Relaxed surfaces of TiNiCu (P4/nmm)

Miller indices refer to the conventional cell with roughly a = 3.1 Å, c = 7.9 Å. A slab's termination, or an adsorbate's site, needn't be the most stable one. Unless it was free, the lattice is the bulk crystal's, which may come from another functional.

A (110) slab (8 Cu, 8 Ni and 8 Ti atoms), relaxed in r2SCAN:
24
Lattice="4.4016 0 0 0 7.8406 0 0 0 21.3024" pbc="T T F"
Ti 0 1.824 7.316
Ti 2.201 6.016 7.316
Cu 2.201 3.279 7.408
Cu 0 4.561 7.408
Ni 2.201 0.693 7.512
Ni 0 7.147 7.512
Ni 0 0.728 9.541
Ti 2.201 1.861 9.545
Cu 0 3.288 9.538
Cu 2.201 4.553 9.538
Ti 0 5.979 9.545
Ni 2.201 7.113 9.541
Ni 2.201 0.728 11.761
Ti 0 1.861 11.758
Cu 2.201 3.288 11.765
Cu 0 4.553 11.765
Ti 2.201 5.979 11.758
Ni 0 7.113 11.761
Ni 0 0.693 13.79
Ni 2.201 7.147 13.79
Cu 0 3.279 13.894
Cu 2.201 4.561 13.894
Ti 2.201 1.824 13.986
Ti 0 6.016 13.986

A (110) slab with H added as an adsorbate (16 Cu, 1 H, 16 Ni and 16 Ti atoms), relaxed in r2SCAN with the first 24 atoms held:
49
Lattice="-8.8032 0 0 -4.4016 -7.8406 0 0 0 21.3024" pbc="T T F"
Ti -8.803 -6.016 6.066
Ti -4.402 -6.016 6.066
Ti -6.602 -1.824 6.066
Ti -2.201 -1.824 6.066
Cu -11.004 -4.561 6.158
Cu -6.602 -4.561 6.158
Cu -8.803 -3.279 6.158
Cu -4.402 -3.279 6.158
Ni -11.004 -7.147 6.262
Ni -6.602 -7.147 6.262
Ni -8.803 -0.693 6.262
Ni -4.402 -0.693 6.262
Ni -8.803 -7.113 8.291
Ni -4.402 -7.113 8.291
Ti -11.004 -5.979 8.295
Ti -6.602 -5.979 8.295
Cu -8.803 -4.553 8.288
Cu -4.402 -4.553 8.288
Cu -6.602 -3.288 8.288
Cu -2.201 -3.288 8.288
Ti -8.803 -1.861 8.295
Ti -4.402 -1.861 8.295
Ni -6.602 -0.728 8.291
Ni -2.201 -0.728 8.291
Ni -11.003 -7.108 10.508
Ni -6.597 -7.117 10.528
Ti -8.804 -5.98 10.505
Ti -4.396 -5.977 10.502
Cu -11.001 -4.552 10.507
Cu -6.599 -4.554 10.521
Cu -8.799 -3.286 10.521
Cu -4.397 -3.289 10.507
Ti -6.596 -1.86 10.504
Ti -2.201 -1.863 10.501
Ni -8.798 -0.723 10.53
Ni -4.391 -0.732 10.51
Ni -8.815 -7.148 12.522
Ni -6.61 -0.691 12.522
Ni -4.393 -7.139 12.588
Cu -8.803 -4.563 12.647
Cu -4.412 -4.554 12.63
Cu -6.618 -3.277 12.647
Cu -2.206 -3.286 12.63
Ni -2.229 -0.701 12.588
Ti -11.016 -6.011 12.73
Ti -6.604 -6.016 12.742
Ti -8.816 -1.823 12.742
Ti -4.403 -1.829 12.73
H -1.105 -0.008 13.64

A (110) slab with H added as an adsorbate (16 Cu, 1 H, 16 Ni and 16 Ti atoms), relaxed in r2SCAN with the first 24 atoms held:
49
Lattice="-8.8032 0 0 -4.4016 -7.8406 0 0 0 21.3024" pbc="T T F"
Ti -8.803 -6.016 6.066
Ti -4.402 -6.016 6.066
Ti -6.602 -1.824 6.066
Ti -2.201 -1.824 6.066
Cu -11.004 -4.561 6.158
Cu -6.602 -4.561 6.158
Cu -8.803 -3.279 6.158
Cu -4.402 -3.279 6.158
Ni -11.004 -7.147 6.262
Ni -6.602 -7.147 6.262
Ni -8.803 -0.693 6.262
Ni -4.402 -0.693 6.262
Ni -8.803 -7.113 8.291
Ni -4.402 -7.113 8.291
Ti -11.004 -5.979 8.295
Ti -6.602 -5.979 8.295
Cu -8.803 -4.553 8.288
Cu -4.402 -4.553 8.288
Cu -6.602 -3.288 8.288
Cu -2.201 -3.288 8.288
Ti -8.803 -1.861 8.295
Ti -4.402 -1.861 8.295
Ni -6.602 -0.728 8.291
Ni -2.201 -0.728 8.291
Ni -11.004 -7.113 10.512
Ni -6.602 -7.124 10.538
Ti -8.803 -5.984 10.504
Ti -4.402 -5.984 10.504
Cu -6.602 -4.556 10.513
Cu -11.004 -4.544 10.515
Cu -8.807 -3.287 10.516
Cu -4.397 -3.287 10.516
Ti -6.602 -1.861 10.503
Ti -2.201 -1.852 10.472
Ni -8.812 -0.733 10.519
Ni -4.393 -0.733 10.519
Ni -8.805 -7.145 12.533
Ni -4.399 -7.145 12.533
Ni -6.602 -0.705 12.537
Cu -8.8 -4.562 12.641
Cu -4.405 -4.562 12.641
Cu -6.602 -3.278 12.637
Ni -2.201 -0.672 12.569
Ti -11.004 -6.019 12.736
Ti -6.602 -6.008 12.745
Cu -2.201 -3.325 12.651
Ti -8.794 -1.825 12.732
Ti -4.411 -1.825 12.732
H -2.201 -1.871 13.616
